Relaxed structures: Fm-3m NaF(100) on P-4m2 HgCdTe2(001) [zincblende (100)]

4 cells of NaF(100) on 2 of HgCdTe2(001), with [01-1] along [110]; the film is strained by +1.4% and +1.4% in the plane and −0.2% along its normal. The learned potential PET-MAD placed the film on the substrate, for up to three pairs of terminations. DFT then relaxed up to 6 Å on each side of the interface, with the rest of the substrate held and the rest of the film rigid, and the same atoms of each slab alone.

The interface (8 Cd, 32 F, 8 Hg, 32 Na and 16 Te atoms), relaxed in r2SCAN+rVV10:
96
Lattice="4.6089 4.6089 0 -4.6089 4.6089 0 0 0 56" pbc="T T F"
Hg 0.001 0.001 6.848
Te -0.002 2.632 6.966
Te 0.002 6.585 6.955
Cd -2.3 6.905 8.657
Cd 2.303 6.905 8.659
Te -2.317 4.601 10.291
Te 2.315 4.601 10.292
Hg 0 0 11.938
Hg 0 4.609 11.938
Te 0 2.304 13.584
Te 0 6.913 13.584
Cd -2.305 2.304 15.216
Cd 2.305 2.304 15.216
Te -2.304 4.609 16.848
Te 2.304 4.609 16.848
Hg 0 0 18.494
Hg 0 4.609 18.494
Te 0 2.304 20.139
Te 0 6.913 20.139
Cd -2.305 2.304 21.771
Cd 2.305 2.304 21.771
Te -2.304 4.609 23.403
Te 2.304 4.609 23.403
Hg 0 0 25.049
Hg 0 4.609 25.049
Te 0 2.317 26.682
Te 0.001 6.895 26.681
Cd -2.303 6.897 28.313
Cd 2.304 6.897 28.314
Te -2.629 4.594 29.985
Te 2.631 4.593 29.985
Hg 0.001 4.583 30.318
F 0.007 4.527 33.06
Na 0.009 2.181 33.188
Na -2.329 4.526 33.214
Na 2.345 4.527 33.214
F -2.295 6.832 33.221
F 2.312 6.832 33.221
Na 0.008 6.872 33.195
F 0.008 9.134 33.27
F 0.01 2.231 35.475
F -2.282 4.523 35.487
Na 0.01 4.522 35.458
F 2.302 4.523 35.487
Na -2.295 6.827 35.478
F 0.01 6.815 35.477
Na 2.315 6.827 35.478
Na 0.01 9.132 35.5
Na 0.01 2.221 37.756
Na -2.29 4.522 37.759
F 0.011 4.521 37.757
Na 2.311 4.522 37.759
F -2.294 6.826 37.762
Na 0.011 6.822 37.756
F 2.315 6.826 37.762
F 0.011 9.131 37.765
F 0.012 2.216 40.038
F -2.293 4.521 40.038
Na 0.012 4.521 40.038
F 2.316 4.521 40.038
Na -2.293 6.825 40.038
F 0.012 6.825 40.038
Na 2.316 6.825 40.038
Na 0.012 9.13 40.038
Na 0.012 2.216 42.306
Na -2.293 4.521 42.306
F 0.012 4.521 42.306
Na 2.316 4.521 42.306
F -2.293 6.825 42.306
Na 0.012 6.825 42.306
F 2.316 6.825 42.306
F 0.012 9.13 42.306
F 0.012 2.216 44.573
F -2.293 4.521 44.573
Na 0.012 4.521 44.573
F 2.316 4.521 44.573
Na -2.293 6.825 44.573
F 0.012 6.825 44.573
Na 2.316 6.825 44.573
Na 0.012 9.13 44.573
Na 0.018 2.22 46.857
Na -2.287 4.525 46.857
F 0.018 4.524 46.852
Na 2.322 4.525 46.857
F -2.287 6.829 46.852
Na 0.018 6.829 46.857
F 2.322 6.829 46.852
F 0.018 9.133 46.852
Na 0.011 4.52 49.122
Na -2.293 6.824 49.122
Na 2.316 6.824 49.122
Na 0.011 9.129 49.122
F 0.012 2.216 49.154
F -2.292 4.52 49.154
F 2.317 4.52 49.154
F 0.012 6.825 49.154

The strained slab of Fm-3m NaF(100) alone (32 F and 32 Na atoms), relaxed in r2SCAN+rVV10:
64
Lattice="4.6089 4.6089 0 -4.6089 4.6089 0 0 0 30.24" pbc="T T F"
F 0.013 4.518 7.133
F -2.291 6.824 7.131
F 2.318 6.823 7.131
F 0.013 9.128 7.13
Na 0.013 2.214 7.162
Na -2.292 4.519 7.163
Na 2.316 4.52 7.165
Na 0.012 6.822 7.161
F 0.014 2.214 9.435
F -2.293 4.519 9.435
Na 0.011 4.519 9.431
F 2.319 4.52 9.436
Na -2.291 6.825 9.428
F 0.014 6.824 9.436
Na 2.318 6.824 9.43
Na 0.013 9.127 9.435
Na 0.015 2.212 11.714
Na -2.292 4.519 11.716
F 0.014 4.518 11.712
Na 2.317 4.519 11.716
F -2.29 6.823 11.714
Na 0.013 6.82 11.715
F 2.319 6.823 11.714
F 0.014 9.127 11.718
F 0.014 2.214 13.993
F -2.291 4.518 13.993
Na 0.014 4.518 13.993
F 2.318 4.518 13.993
Na -2.291 6.823 13.993
F 0.014 6.823 13.993
Na 2.318 6.823 13.993
Na 0.014 9.127 13.993
Na 0.014 2.214 16.261
Na -2.291 4.518 16.261
F 0.014 4.518 16.261
Na 2.318 4.518 16.261
F -2.291 6.823 16.261
Na 0.014 6.823 16.261
F 2.318 6.823 16.261
F 0.014 9.127 16.261
F 0.014 2.214 18.528
F -2.291 4.518 18.528
Na 0.014 4.518 18.528
F 2.318 4.518 18.528
Na -2.291 6.823 18.528
F 0.014 6.823 18.528
Na 2.318 6.823 18.528
Na 0.014 9.127 18.528
Na 0.019 2.218 20.812
Na -2.285 4.522 20.812
F 0.02 4.522 20.807
Na 2.324 4.522 20.812
F -2.285 6.826 20.807
Na 0.019 6.827 20.812
F 2.324 6.826 20.807
F 0.02 9.131 20.807
F 0.014 2.213 23.11
F -2.29 4.518 23.11
Na 0.013 4.517 23.078
F 2.319 4.518 23.11
Na -2.291 6.822 23.078
F 0.014 6.822 23.11
Na 2.318 6.822 23.078
Na 0.013 9.126 23.078
